Relaxed structures from a DFT study of an adlayer of (CH3)3CN on Si-terminated Mo5Si3(110)

They can include metastable forms and reference structures, such as a clean host or a free molecule. Learned potentials proposed many of the starting structures, and made any amorphous part.

A slab (C4H9Mo50NSi40), relaxed in rev-vdW-DF2 with the first 35 atoms held:
104
Lattice="14.0363 0 0 -6.6495 11.9353 0 0 0 25" pbc="T T F"
Si 1.071 0.597 6
Si 3.213 1.79 6
Si 5.356 2.984 6
Si 7.498 4.177 6
Si 9.64 5.371 6
Si -2.254 6.564 6
Si -0.111 7.758 6
Si 2.031 8.951 6
Si 4.173 10.145 6
Si 6.316 11.339 6
Mo 5.286 0.589 7.01
Mo 10.893 0.604 7.01
Mo 1.141 2.991 7.01
Mo 9.571 2.977 7.01
Mo -0.181 5.364 7.01
Mo 5.425 5.378 7.01
Mo -4.326 7.765 7.01
Mo 4.104 7.751 7.01
Mo -5.648 10.138 7.01
Mo -0.042 10.152 7.01
Si 8.089 0.597 7.129
Si -1.662 2.984 7.129
Si 2.622 5.371 7.129
Si 6.907 7.758 7.129
Si -2.845 10.145 7.129
Mo 2.634 0.311 8.058
Mo -0.491 0.882 8.058
Mo 6.918 2.699 8.058
Mo 3.793 3.269 8.058
Mo -2.833 5.086 8.058
Mo 8.078 5.656 8.058
Mo 1.451 7.473 8.058
Mo -1.674 8.043 8.058
Mo 5.736 9.86 8.058
Mo 2.611 10.43 8.058
Mo 7.034 0.011 9.423
Mo 9.142 1.18 9.421
Si 4.838 1.392 9.377
Si 1.584 2.183 9.38
Mo 11.318 2.398 9.426
Mo -0.615 3.566 9.429
Si 9.126 3.781 9.378
Si 5.876 4.584 9.392
Mo 1.553 4.777 9.415
Si -0.635 6.165 9.38
Si 10.152 6.957 9.378
Mo 5.843 7.167 9.447
Mo 7.954 8.341 9.431
Si 3.667 8.553 9.392
Si 0.405 9.35 9.376
Mo -3.905 9.555 9.424
Mo -1.797 10.727 9.423
Si 7.933 10.939 9.378
Si 4.694 11.738 9.377
Mo 3.657 5.946 9.503
Mo 2.641 0.276 10.72
Mo -0.507 0.909 10.73
Mo 6.932 2.692 10.706
Mo 3.762 3.29 10.723
Mo -2.819 5.058 10.729
Mo 8.069 5.675 10.722
Mo 1.452 7.435 10.722
Mo -1.699 8.068 10.72
Mo 5.746 9.842 10.723
Mo 2.614 10.446 10.707
Mo 5.283 0.57 11.725
Mo 10.886 0.598 11.733
Mo 1.141 3.003 11.737
Mo 9.566 2.976 11.734
Mo -0.168 5.359 11.736
Mo 9.701 7.766 11.734
Mo 8.387 10.13 11.733
Mo -0.061 10.157 11.724
Si 8.09 0.597 11.821
Si 12.37 2.982 11.841
Mo 5.418 5.337 11.819
Mo 4.067 7.764 11.818
Si 6.894 7.75 11.82
Si -2.858 10.137 11.838
Si 2.568 5.34 11.959
Si 3.211 1.767 12.732
Si 5.371 2.925 12.705
Si -0.132 7.768 12.736
Si 1.989 8.993 12.701
Si 1.071 0.593 12.754
Si 7.508 4.166 12.764
Si 9.642 5.371 12.756
Si -2.256 6.565 12.751
Si 4.17 10.156 12.77
Si 6.316 11.339 12.753
N 3.838 6.049 13.097
C 3.816 6.033 14.615
H 2.816 4.094 14.769
H 5.993 6.133 14.784
H 1.662 6.385 14.76
H 5.187 7.726 14.764
H 4.599 4.003 14.877
H 2.656 7.867 14.913
C 3.716 4.6 15.149
C 5.103 6.688 15.124
C 2.603 6.796 15.157
H 3.658 4.623 16.247
H 5.104 6.702 16.225
H 2.577 6.708 16.253

A slab (C4H9Mo50NSi40), relaxed in rev-vdW-DF2 with the first 35 atoms held:
104
Lattice="14.0363 0 0 -6.6495 11.9353 0 0 0 25" pbc="T T F"
Si 1.071 0.597 6
Si 3.213 1.79 6
Si 5.356 2.984 6
Si 7.498 4.177 6
Si 9.64 5.371 6
Si -2.254 6.564 6
Si -0.111 7.758 6
Si 2.031 8.951 6
Si 4.173 10.145 6
Si 6.316 11.339 6
Mo 5.286 0.589 7.01
Mo 10.893 0.604 7.01
Mo 1.141 2.991 7.01
Mo 9.571 2.977 7.01
Mo -0.181 5.364 7.01
Mo 5.425 5.378 7.01
Mo -4.326 7.765 7.01
Mo 4.104 7.751 7.01
Mo -5.648 10.138 7.01
Mo -0.042 10.152 7.01
Si 8.089 0.597 7.129
Si -1.662 2.984 7.129
Si 2.622 5.371 7.129
Si 6.907 7.758 7.129
Si -2.845 10.145 7.129
Mo 2.634 0.311 8.058
Mo -0.491 0.882 8.058
Mo 6.918 2.699 8.058
Mo 3.793 3.269 8.058
Mo -2.833 5.086 8.058
Mo 8.078 5.656 8.058
Mo 1.451 7.473 8.058
Mo -1.674 8.043 8.058
Mo 5.736 9.86 8.058
Mo 2.611 10.43 8.058
Mo 7.036 0.014 9.426
Mo 9.141 1.184 9.427
Si 4.837 1.392 9.379
Si 1.582 2.188 9.383
Mo 11.323 2.401 9.422
Mo -0.611 3.574 9.426
Si 9.126 3.781 9.379
Si 5.873 4.575 9.377
Mo 1.566 4.791 9.426
Mo 3.676 5.957 9.417
Si -0.63 6.175 9.382
Si -3.875 6.967 9.383
Mo 5.853 7.174 9.418
Mo 7.958 8.349 9.425
Si 3.655 8.555 9.379
Si 0.413 9.345 9.394
Mo -3.902 9.564 9.426
Mo -1.794 10.73 9.423
Si 7.933 10.947 9.382
Si 4.692 11.728 9.394
Mo 2.644 0.294 10.731
Mo 13.523 0.9 10.745
Mo 6.931 2.676 10.723
Mo 3.779 3.298 10.722
Mo 11.212 5.067 10.733
Mo 8.063 5.683 10.721
Mo -1.677 8.074 10.742
Mo 2.597 10.457 10.739
Mo 1.46 7.428 10.764
Mo 5.77 9.828 10.762
Mo 5.287 0.587 11.737
Mo 10.878 0.675 11.741
Mo 1.134 2.997 11.74
Mo 9.577 2.976 11.736
Mo -0.185 5.361 11.737
Mo 5.414 5.397 11.729
Mo 4.147 7.675 11.717
Mo -4.33 7.773 11.74
Mo -5.64 10.141 11.737
Mo -0.096 10.2 11.742
Si 8.085 0.603 11.834
Si -1.65 2.999 11.835
Si 2.609 5.361 11.83
Si 6.923 7.764 11.829
Si -2.865 10.142 11.836
Si 5.354 2.986 12.748
Si 7.498 4.18 12.745
Si 1.956 8.998 12.69
Si 4.177 10.232 12.688
Si 1.077 0.603 12.766
Si 3.211 1.803 12.751
Si 9.63 5.381 12.755
Si -2.262 6.565 12.764
Si -0.119 7.774 12.788
Si 6.307 11.35 12.789
N 3.458 8.912 13.685
H 3.24 6.442 14.784
H 5.539 7.502 14.753
C 3.667 8.55 15.123
H 5.741 9.239 15.116
H 1.811 7.405 15.257
C 2.891 7.267 15.424
C 5.162 8.335 15.365
H 3.693 10.641 15.749
H 2.073 9.89 15.776
C 3.142 9.714 15.973
H 5.34 8.098 16.424
H 3.038 6.977 16.474
H 3.264 9.492 17.043

A slab (C4H9Mo50NSi40), relaxed in rev-vdW-DF2 with the first 35 atoms held:
104
Lattice="14.0363 0 0 -6.6495 11.9353 0 0 0 25" pbc="T T F"
Si 1.071 0.597 6
Si 3.213 1.79 6
Si 5.356 2.984 6
Si 7.498 4.177 6
Si 9.64 5.371 6
Si -2.254 6.564 6
Si -0.111 7.758 6
Si 2.031 8.951 6
Si 4.173 10.145 6
Si 6.316 11.339 6
Mo 5.286 0.589 7.01
Mo 10.893 0.604 7.01
Mo 1.141 2.991 7.01
Mo 9.571 2.977 7.01
Mo -0.181 5.364 7.01
Mo 5.425 5.378 7.01
Mo -4.326 7.765 7.01
Mo 4.104 7.751 7.01
Mo -5.648 10.138 7.01
Mo -0.042 10.152 7.01
Si 8.089 0.597 7.129
Si -1.662 2.984 7.129
Si 2.622 5.371 7.129
Si 6.907 7.758 7.129
Si -2.845 10.145 7.129
Mo 2.634 0.311 8.058
Mo -0.491 0.882 8.058
Mo 6.918 2.699 8.058
Mo 3.793 3.269 8.058
Mo -2.833 5.086 8.058
Mo 8.078 5.656 8.058
Mo 1.451 7.473 8.058
Mo -1.674 8.043 8.058
Mo 5.736 9.86 8.058
Mo 2.611 10.43 8.058
Mo 7.036 0.014 9.426
Mo 9.141 1.184 9.427
Si 4.837 1.392 9.379
Si 1.582 2.188 9.383
Mo 11.323 2.401 9.422
Mo -0.611 3.574 9.426
Si 9.126 3.781 9.379
Si 5.873 4.576 9.376
Mo 1.566 4.791 9.426
Mo 3.676 5.957 9.417
Si -0.629 6.175 9.382
Si -3.875 6.967 9.383
Mo 5.853 7.174 9.417
Mo 7.959 8.349 9.425
Si 3.655 8.555 9.38
Si 0.413 9.344 9.394
Mo -3.901 9.564 9.426
Mo -1.794 10.73 9.423
Si 7.934 10.947 9.382
Si 4.692 11.728 9.394
Mo 2.644 0.294 10.731
Mo 13.523 0.9 10.745
Mo 6.931 2.677 10.723
Mo 3.779 3.298 10.722
Mo 11.212 5.067 10.733
Mo 8.063 5.683 10.721
Mo -1.677 8.074 10.743
Mo 2.597 10.457 10.739
Mo 1.46 7.428 10.764
Mo 5.77 9.828 10.763
Mo 5.287 0.588 11.737
Mo 10.879 0.675 11.742
Mo 1.134 2.997 11.74
Mo 9.576 2.977 11.736
Mo -0.185 5.361 11.737
Mo 5.413 5.398 11.728
Mo 4.146 7.675 11.717
Mo -4.33 7.773 11.739
Mo -5.64 10.141 11.736
Mo -0.096 10.2 11.742
Si 8.085 0.604 11.834
Si -1.65 2.998 11.835
Si 2.609 5.361 11.83
Si 6.923 7.764 11.83
Si -2.864 10.143 11.836
Si 5.354 2.987 12.748
Si 7.498 4.181 12.745
Si 1.956 8.997 12.689
Si 4.177 10.232 12.687
Si 1.077 0.603 12.766
Si 3.211 1.804 12.751
Si 9.63 5.382 12.755
Si -2.262 6.565 12.764
Si -0.118 7.773 12.789
Si 6.308 11.35 12.787
N 3.46 8.91 13.684
H 3.37 6.419 14.767
H 5.596 7.61 14.763
C 3.665 8.547 15.122
H 1.874 7.295 15.2
H 5.699 9.348 15.168
C 2.955 7.22 15.399
C 5.165 8.409 15.386
H 1.989 9.789 15.764
H 3.563 10.631 15.76
C 3.064 9.672 15.973
H 5.338 8.157 16.442
H 3.088 6.935 16.453
H 3.185 9.451 17.043

A slab (C4H9Mo50NSi40), relaxed in rev-vdW-DF2 with the first 35 atoms held:
104
Lattice="14.0363 0 0 -6.6495 11.9353 0 0 0 25" pbc="T T F"
Si 1.071 0.597 6
Si 3.213 1.79 6
Si 5.356 2.984 6
Si 7.498 4.177 6
Si 9.64 5.371 6
Si -2.254 6.564 6
Si -0.111 7.758 6
Si 2.031 8.951 6
Si 4.173 10.145 6
Si 6.316 11.339 6
Mo 5.286 0.589 7.01
Mo 10.893 0.604 7.01
Mo 1.141 2.991 7.01
Mo 9.571 2.977 7.01
Mo -0.181 5.364 7.01
Mo 5.425 5.378 7.01
Mo -4.326 7.765 7.01
Mo 4.104 7.751 7.01
Mo -5.648 10.138 7.01
Mo -0.042 10.152 7.01
Si 8.089 0.597 7.129
Si -1.662 2.984 7.129
Si 2.622 5.371 7.129
Si 6.907 7.758 7.129
Si -2.845 10.145 7.129
Mo 2.634 0.311 8.058
Mo -0.491 0.882 8.058
Mo 6.918 2.699 8.058
Mo 3.793 3.269 8.058
Mo -2.833 5.086 8.058
Mo 8.078 5.656 8.058
Mo 1.451 7.473 8.058
Mo -1.674 8.043 8.058
Mo 5.736 9.86 8.058
Mo 2.611 10.43 8.058
Mo 7.043 0.015 9.422
Mo 9.148 1.184 9.424
Si 4.834 1.388 9.377
Si 1.591 2.18 9.383
Mo 11.322 2.4 9.425
Mo -0.61 3.567 9.425
Si 9.122 3.789 9.383
Si 5.878 4.58 9.377
Mo 1.563 4.784 9.425
Mo 3.668 5.952 9.423
Si -0.634 6.173 9.383
Si -3.882 6.969 9.401
Mo 5.843 7.166 9.396
Si 3.663 8.554 9.377
Si 0.399 9.348 9.376
Mo -1.781 10.736 9.395
Si -6.091 10.934 9.402
Si 4.697 11.731 9.382
Mo 7.964 8.347 9.467
Mo -3.904 9.556 9.463
Mo -0.492 0.887 10.717
Mo 6.938 2.682 10.724
Mo 3.775 3.286 10.724
Mo -2.827 5.083 10.717
Mo 1.457 7.448 10.723
Mo 2.606 10.455 10.723
Mo 2.627 0.271 10.751
Mo 8.084 5.699 10.752
Mo -1.712 8.06 10.754
Mo 5.774 9.841 10.751
Mo 5.306 0.62 11.726
Mo 10.889 0.606 11.731
Mo 1.137 2.992 11.735
Mo 9.573 2.971 11.732
Mo 5.405 5.346 11.728
Mo -0.181 5.362 11.734
Mo 4.067 7.753 11.727
Mo -0.006 10.15 11.725
Si -2.675 10.24 11.745
Si 8.094 0.599 11.834
Si -1.661 2.984 11.826
Si 2.614 5.367 11.835
Si 6.732 7.66 11.751
Mo -4.33 7.774 11.924
Mo -5.642 10.128 11.931
Si 1.065 0.633 12.768
Si 3.215 1.794 12.76
Si 5.357 2.982 12.767
Si 7.499 4.173 12.759
Si 9.652 5.327 12.751
Si -2.227 6.54 12.772
Si -0.107 7.756 12.763
Si 2.03 8.952 12.767
Si 4.17 10.147 12.763
Si 6.284 11.368 12.753
N 9.033 8.946 13.386
H -2.751 8.823 14.841
C -4.934 8.959 14.866
H -3.38 10.497 14.871
H 9.7 6.87 15.124
H 7.933 7.126 15.068
H 7.025 9.566 15.155
H -5.85 10.923 15.164
C -3.536 9.476 15.253
C 8.888 7.544 15.424
C 8.033 9.879 15.468
H -3.437 9.494 16.349
H 8.861 7.584 16.523
H 8.087 9.828 16.565

A slab (C8H18Mo50N2Si40), relaxed in rev-vdW-DF2 with the first 35 atoms held:
118
Lattice="14.0363 0 0 -6.6495 11.9353 0 0 0 25" pbc="T T F"
Si 1.071 0.597 6
Si 3.213 1.79 6
Si 5.356 2.984 6
Si 7.498 4.177 6
Si 9.64 5.371 6
Si -2.254 6.564 6
Si -0.111 7.758 6
Si 2.031 8.951 6
Si 4.173 10.145 6
Si 6.316 11.339 6
Mo 5.286 0.589 7.01
Mo 10.893 0.604 7.01
Mo 1.141 2.991 7.01
Mo 9.571 2.977 7.01
Mo -0.181 5.364 7.01
Mo 5.425 5.378 7.01
Mo -4.326 7.765 7.01
Mo 4.104 7.751 7.01
Mo -5.648 10.138 7.01
Mo -0.042 10.152 7.01
Si 8.089 0.597 7.129
Si -1.662 2.984 7.129
Si 2.622 5.371 7.129
Si 6.907 7.758 7.129
Si -2.845 10.145 7.129
Mo 2.634 0.311 8.058
Mo -0.491 0.882 8.058
Mo 6.918 2.699 8.058
Mo 3.793 3.269 8.058
Mo -2.833 5.086 8.058
Mo 8.078 5.656 8.058
Mo 1.451 7.473 8.058
Mo -1.674 8.043 8.058
Mo 5.736 9.86 8.058
Mo 2.611 10.43 8.058
Mo 7.04 0.014 9.427
Mo 9.152 1.187 9.442
Si 4.844 1.396 9.378
Si 1.591 2.185 9.381
Mo -0.599 3.575 9.417
Si 9.123 3.77 9.39
Si 5.873 4.584 9.39
Mo 1.558 4.78 9.417
Si -0.631 6.17 9.381
Si 10.152 6.959 9.378
Mo 5.844 7.168 9.442
Mo 7.956 8.341 9.427
Si 3.664 8.55 9.39
Si 0.411 9.353 9.377
Mo -3.9 9.559 9.42
Mo -1.79 10.732 9.42
Si 7.936 10.938 9.377
Si 4.683 11.74 9.39
Mo 11.336 2.407 9.503
Mo 3.66 5.947 9.503
Mo 2.652 0.276 10.714
Mo -0.495 0.921 10.728
Mo 6.927 2.699 10.701
Mo 3.762 3.294 10.728
Mo -2.803 5.061 10.728
Mo 8.069 5.656 10.701
Mo 1.455 7.434 10.728
Mo -1.693 8.079 10.714
Mo 5.731 9.853 10.702
Mo 2.616 10.438 10.701
Mo 5.291 0.566 11.729
Mo 1.131 3.006 11.74
Mo -0.172 5.349 11.74
Mo -4.331 7.789 11.729
Mo -5.63 10.122 11.728
Mo -0.06 10.168 11.728
Si 8.104 0.606 11.803
Mo 10.925 0.587 11.82
Mo 9.574 3.016 11.821
Mo 5.422 5.338 11.821
Si 6.891 7.749 11.803
Mo 4.071 7.768 11.82
Si -2.845 10.145 11.838
Si -1.609 3.015 11.96
Si 2.568 5.341 11.96
Si 1.092 0.582 12.735
Si 3.215 1.764 12.732
Si 5.371 2.923 12.705
Si 9.624 5.432 12.704
Si -2.255 6.59 12.733
Si -0.133 7.773 12.735
Si 1.988 8.997 12.702
Si 6.358 11.294 12.703
Si 7.498 4.178 12.776
Si 4.173 10.145 12.778
N 11.153 2.304 13.098
N 3.842 6.05 13.098
C 11.179 2.319 14.615
C 3.816 6.035 14.615
H 9.889 0.565 14.783
H -0.69 2.068 14.759
H 9.01 2.117 14.776
H 2.878 4.065 14.758
H -1.958 4.308 14.753
H 5.987 6.2 14.783
H 1.652 6.326 14.752
H 5.135 7.768 14.777
H 12.425 0.54 14.897
H 4.662 4.035 14.895
H 10.295 4.303 14.903
H 2.601 7.836 14.903
C 9.922 1.61 15.129
C 5.082 6.725 15.13
C 12.426 1.61 15.152
C 11.215 3.754 15.152
C 3.756 4.601 15.151
C 2.58 6.765 15.152
H 9.917 1.612 16.23
H 12.447 1.689 16.249
H 11.3 3.731 16.249
H 3.678 4.625 16.248
H 2.553 6.68 16.248
H 5.083 6.729 16.23

A slab (C8H18Mo50N2Si40), relaxed in rev-vdW-DF2 with the first 35 atoms held:
118
Lattice="14.0363 0 0 -6.6495 11.9353 0 0 0 25" pbc="T T F"
Si 1.071 0.597 6
Si 3.213 1.79 6
Si 5.356 2.984 6
Si 7.498 4.177 6
Si 9.64 5.371 6
Si -2.254 6.564 6
Si -0.111 7.758 6
Si 2.031 8.951 6
Si 4.173 10.145 6
Si 6.316 11.339 6
Mo 5.286 0.589 7.01
Mo 10.893 0.604 7.01
Mo 1.141 2.991 7.01
Mo 9.571 2.977 7.01
Mo -0.181 5.364 7.01
Mo 5.425 5.378 7.01
Mo -4.326 7.765 7.01
Mo 4.104 7.751 7.01
Mo -5.648 10.138 7.01
Mo -0.042 10.152 7.01
Si 8.089 0.597 7.129
Si -1.662 2.984 7.129
Si 2.622 5.371 7.129
Si 6.907 7.758 7.129
Si -2.845 10.145 7.129
Mo 2.634 0.311 8.058
Mo -0.491 0.882 8.058
Mo 6.918 2.699 8.058
Mo 3.793 3.269 8.058
Mo -2.833 5.086 8.058
Mo 8.078 5.656 8.058
Mo 1.451 7.473 8.058
Mo -1.674 8.043 8.058
Mo 5.736 9.86 8.058
Mo 2.611 10.43 8.058
Mo 7.03 0.016 9.422
Mo 9.14 1.181 9.416
Si 4.831 1.396 9.381
Si 1.586 2.176 9.393
Mo 11.318 2.399 9.425
Mo -0.616 3.569 9.429
Si 9.126 3.78 9.379
Si 5.87 4.586 9.397
Mo 1.555 4.78 9.41
Si -0.633 6.167 9.379
Si 10.152 6.958 9.377
Mo 5.84 7.172 9.447
Mo 7.954 8.341 9.422
Si 3.667 8.563 9.394
Si 0.408 9.356 9.381
Mo -3.906 9.556 9.415
Mo -1.799 10.732 9.422
Si 7.934 10.938 9.379
Si 4.7 11.733 9.395
Mo 3.655 5.953 9.505
Mo -0.506 0.911 10.738
Mo 6.931 2.699 10.71
Mo 3.753 3.284 10.738
Mo -2.819 5.06 10.727
Mo 8.069 5.678 10.719
Mo 1.447 7.443 10.729
Mo -1.701 8.07 10.715
Mo 2.621 10.451 10.724
Mo 2.663 0.268 10.754
Mo 5.742 9.822 10.764
Mo 5.29 0.572 11.731
Mo 10.836 0.648 11.749
Mo 9.568 2.97 11.74
Mo 1.129 3.073 11.742
Mo -0.167 5.361 11.741
Mo 9.689 7.785 11.732
Mo 8.428 10.055 11.72
Mo -0.064 10.167 11.735
Si 8.072 0.595 11.817
Si 12.368 2.988 11.836
Mo 5.418 5.342 11.828
Si 6.879 7.738 11.814
Mo 4.059 7.761 11.823
Si -2.842 10.142 11.829
Si 2.575 5.352 11.955
Si 1.076 0.687 12.678
Si 5.377 2.932 12.712
Si 9.641 5.373 12.749
Si -2.258 6.57 12.745
Si -0.143 7.779 12.736
Si 1.982 8.995 12.711
Si 6.247 11.39 12.689
Si 3.207 1.78 12.767
Si 7.507 4.178 12.765
Si 4.16 10.175 12.8
N 3.833 6.048 13.108
N -6.285 11.312 13.687
C 3.795 6.027 14.623
H 2.908 4.034 14.764
H 5.959 6.247 14.802
H 1.624 6.259 14.75
H 5.061 7.789 14.778
H 7.549 8.863 14.806
H -4.187 9.937 14.761
H 4.692 4.05 14.909
H 2.531 7.795 14.899
C 5.039 6.75 15.142
C -6.066 10.974 15.127
H -3.998 11.68 15.105
C 3.77 4.593 15.16
C 2.537 6.725 15.152
H 6.124 9.83 15.289
C 7.205 9.691 15.447
C -4.569 10.774 15.367
H 0.595 1.137 15.724
H 13.017 0.374 15.767
C 0.052 0.209 15.964
H 2.508 6.643 16.249
H 5.035 6.766 16.243
H 3.688 4.617 16.257
H -4.384 10.551 16.428
H 7.362 9.407 16.498
H 0.178 0.003 17.037

A slab (C8H18Mo50N2Si40), relaxed in rev-vdW-DF2 with the first 35 atoms held:
118
Lattice="14.0363 0 0 -6.6495 11.9353 0 0 0 25" pbc="T T F"
Si 1.071 0.597 6
Si 3.213 1.79 6
Si 5.356 2.984 6
Si 7.498 4.177 6
Si 9.64 5.371 6
Si -2.254 6.564 6
Si -0.111 7.758 6
Si 2.031 8.951 6
Si 4.173 10.145 6
Si 6.316 11.339 6
Mo 5.286 0.589 7.01
Mo 10.893 0.604 7.01
Mo 1.141 2.991 7.01
Mo 9.571 2.977 7.01
Mo -0.181 5.364 7.01
Mo 5.425 5.378 7.01
Mo -4.326 7.765 7.01
Mo 4.104 7.751 7.01
Mo -5.648 10.138 7.01
Mo -0.042 10.152 7.01
Si 8.089 0.597 7.129
Si -1.662 2.984 7.129
Si 2.622 5.371 7.129
Si 6.907 7.758 7.129
Si -2.845 10.145 7.129
Mo 2.634 0.311 8.058
Mo -0.491 0.882 8.058
Mo 6.918 2.699 8.058
Mo 3.793 3.269 8.058
Mo -2.833 5.086 8.058
Mo 8.078 5.656 8.058
Mo 1.451 7.473 8.058
Mo -1.674 8.043 8.058
Mo 5.736 9.86 8.058
Mo 2.611 10.43 8.058
Mo 7.027 0.006 9.423
Mo 9.132 1.175 9.425
Si 4.835 1.391 9.378
Si 1.594 2.198 9.39
Mo 11.303 2.39 9.411
Si 9.116 3.776 9.379
Si 5.862 4.566 9.38
Mo 1.556 4.778 9.446
Mo 3.663 5.95 9.433
Si -0.615 6.167 9.39
Si -3.878 6.972 9.389
Mo 5.832 7.16 9.413
Si 3.643 8.55 9.38
Si 0.403 9.346 9.378
Mo -3.911 9.553 9.443
Mo -1.798 10.726 9.425
Si -6.086 10.938 9.389
Si 4.685 11.732 9.379
Mo -0.628 3.558 9.495
Mo 7.937 8.331 9.499
Mo 2.645 0.309 10.704
Mo 13.533 0.892 10.705
Mo 6.926 2.659 10.724
Mo 3.783 3.29 10.726
Mo 11.205 5.072 10.703
Mo 8.034 5.676 10.716
Mo 1.462 7.452 10.726
Mo -1.669 8.055 10.704
Mo 5.728 9.811 10.716
Mo 2.582 10.457 10.726
Mo 5.28 0.578 11.736
Mo 10.874 0.622 11.73
Mo 9.579 2.952 11.73
Mo 5.417 5.391 11.739
Mo 4.112 7.737 11.739
Mo -0.056 10.15 11.736
Si 8.073 0.587 11.839
Mo 1.127 2.943 11.818
Mo -0.224 5.376 11.817
Si 2.604 5.361 11.821
Mo 9.69 7.727 11.813
Si -2.862 10.136 11.804
Mo 8.348 10.138 11.812
Si 12.316 2.952 11.935
Si 6.841 7.72 11.956
Si 1.086 0.551 12.72
Si 7.493 4.155 12.731
Si 9.636 5.323 12.684
Si -2.283 6.599 12.715
Si 4.152 10.152 12.735
Si 6.272 11.357 12.68
Si 3.223 1.779 12.763
Si 5.357 2.98 12.755
Si -0.113 7.77 12.767
Si 2.029 8.953 12.754
N -0.461 3.654 13.09
N 8.111 8.428 13.094
C -0.494 3.631 14.607
C 8.093 8.418 14.611
H 12.552 1.685 14.745
H 11.386 3.975 14.743
H 1.68 3.743 14.781
H 0.864 5.33 14.78
H 7.164 6.443 14.763
H -3.771 8.591 14.767
H 5.929 8.7 14.762
H -4.629 10.155 14.767
H 0.3 1.606 14.875
H -1.661 5.459 14.912
H 8.949 6.421 14.89
H 6.874 10.215 14.895
C -0.592 2.196 15.137
C 0.787 4.288 15.128
C -1.713 4.386 15.148
C -4.676 9.112 15.119
C 8.041 6.985 15.15
C 6.858 9.145 15.151
H -0.663 2.216 16.235
H -1.744 4.29 16.244
H 0.786 4.288 16.229
H 7.97 7.01 16.248
H -4.67 9.116 16.219
H 6.839 9.067 16.249

A slab (C8H18Mo50N2Si40), relaxed in rev-vdW-DF2 with the first 35 atoms held:
118
Lattice="14.0363 0 0 -6.6495 11.9353 0 0 0 25" pbc="T T F"
Si 1.071 0.597 6
Si 3.213 1.79 6
Si 5.356 2.984 6
Si 7.498 4.177 6
Si 9.64 5.371 6
Si -2.254 6.564 6
Si -0.111 7.758 6
Si 2.031 8.951 6
Si 4.173 10.145 6
Si 6.316 11.339 6
Mo 5.286 0.589 7.01
Mo 10.893 0.604 7.01
Mo 1.141 2.991 7.01
Mo 9.571 2.977 7.01
Mo -0.181 5.364 7.01
Mo 5.425 5.378 7.01
Mo -4.326 7.765 7.01
Mo 4.104 7.751 7.01
Mo -5.648 10.138 7.01
Mo -0.042 10.152 7.01
Si 8.089 0.597 7.129
Si -1.662 2.984 7.129
Si 2.622 5.371 7.129
Si 6.907 7.758 7.129
Si -2.845 10.145 7.129
Mo 2.634 0.311 8.058
Mo -0.491 0.882 8.058
Mo 6.918 2.699 8.058
Mo 3.793 3.269 8.058
Mo -2.833 5.086 8.058
Mo 8.078 5.656 8.058
Mo 1.451 7.473 8.058
Mo -1.674 8.043 8.058
Mo 5.736 9.86 8.058
Mo 2.611 10.43 8.058
Mo 7.025 0.006 9.446
Mo 9.134 1.18 9.432
Si 4.848 1.391 9.392
Si 1.581 2.19 9.38
Mo 11.316 2.395 9.42
Mo -0.617 3.569 9.422
Si 9.118 3.778 9.379
Si 5.876 4.579 9.375
Mo 1.563 4.789 9.42
Mo 3.675 5.956 9.41
Si -0.629 6.172 9.38
Si -3.88 6.963 9.385
Mo 5.85 7.174 9.415
Mo 7.954 8.346 9.427
Si 3.658 8.557 9.38
Si 0.416 9.351 9.398
Mo -3.916 9.556 9.419
Si 7.926 10.944 9.383
Si 4.683 11.723 9.395
Mo -1.812 10.721 9.499
Mo 2.632 0.281 10.724
Mo 13.51 0.899 10.739
Mo 6.926 2.684 10.72
Mo 3.795 3.29 10.704
Mo 11.206 5.058 10.727
Mo 8.061 5.684 10.726
Mo 1.46 7.448 10.743
Mo -1.693 8.066 10.737
Mo 2.596 10.446 10.744
Mo 5.773 9.828 10.765
Mo 10.87 0.671 11.745
Mo 1.115 3.003 11.731
Mo 9.573 2.966 11.737
Mo -0.188 5.343 11.732
Mo 5.409 5.396 11.728
Mo 4.145 7.673 11.716
Mo -4.324 7.787 11.747
Mo -5.628 10.134 11.741
Mo 5.245 0.615 11.822
Si 8.065 0.593 11.817
Si -1.664 2.99 11.834
Si 2.609 5.364 11.808
Si 6.923 7.764 11.827
Mo -0.095 10.151 11.815
Si -2.904 10.117 11.966
Si 1.056 0.613 12.744
Si 3.168 1.847 12.7
Si 7.5 4.181 12.746
Si -2.261 6.543 12.745
Si -0.094 7.71 12.735
Si 1.968 8.987 12.706
Si 4.183 10.227 12.692
Si 5.349 3.006 12.764
Si 9.632 5.376 12.753
Si 6.306 11.352 12.791
N -1.655 10.845 13.116
N 3.482 8.895 13.689
C -1.678 10.845 14.63
H 5.577 7.474 14.712
H 0.48 11.131 14.745
H 6.196 0.711 14.8
H 3.284 6.407 14.763
H -2.513 8.83 14.786
H -3.851 11.024 14.789
H 3.666 0.65 14.888
H -0.733 8.893 14.937
C 3.707 8.514 15.118
H 5.78 9.205 15.105
C -0.442 11.596 15.131
H 1.853 7.363 15.242
C -1.669 9.415 15.182
C -2.944 11.521 15.164
C 5.204 8.295 15.343
C 2.934 7.227 15.41
H 2.115 9.823 15.834
H 3.721 10.601 15.76
C 3.193 9.663 15.995
H -0.411 11.578 16.232
H -1.76 9.445 16.278
H -2.953 11.466 16.263
H 5.392 8.039 16.396
H 3.08 6.929 16.459
H 3.352 9.435 17.059
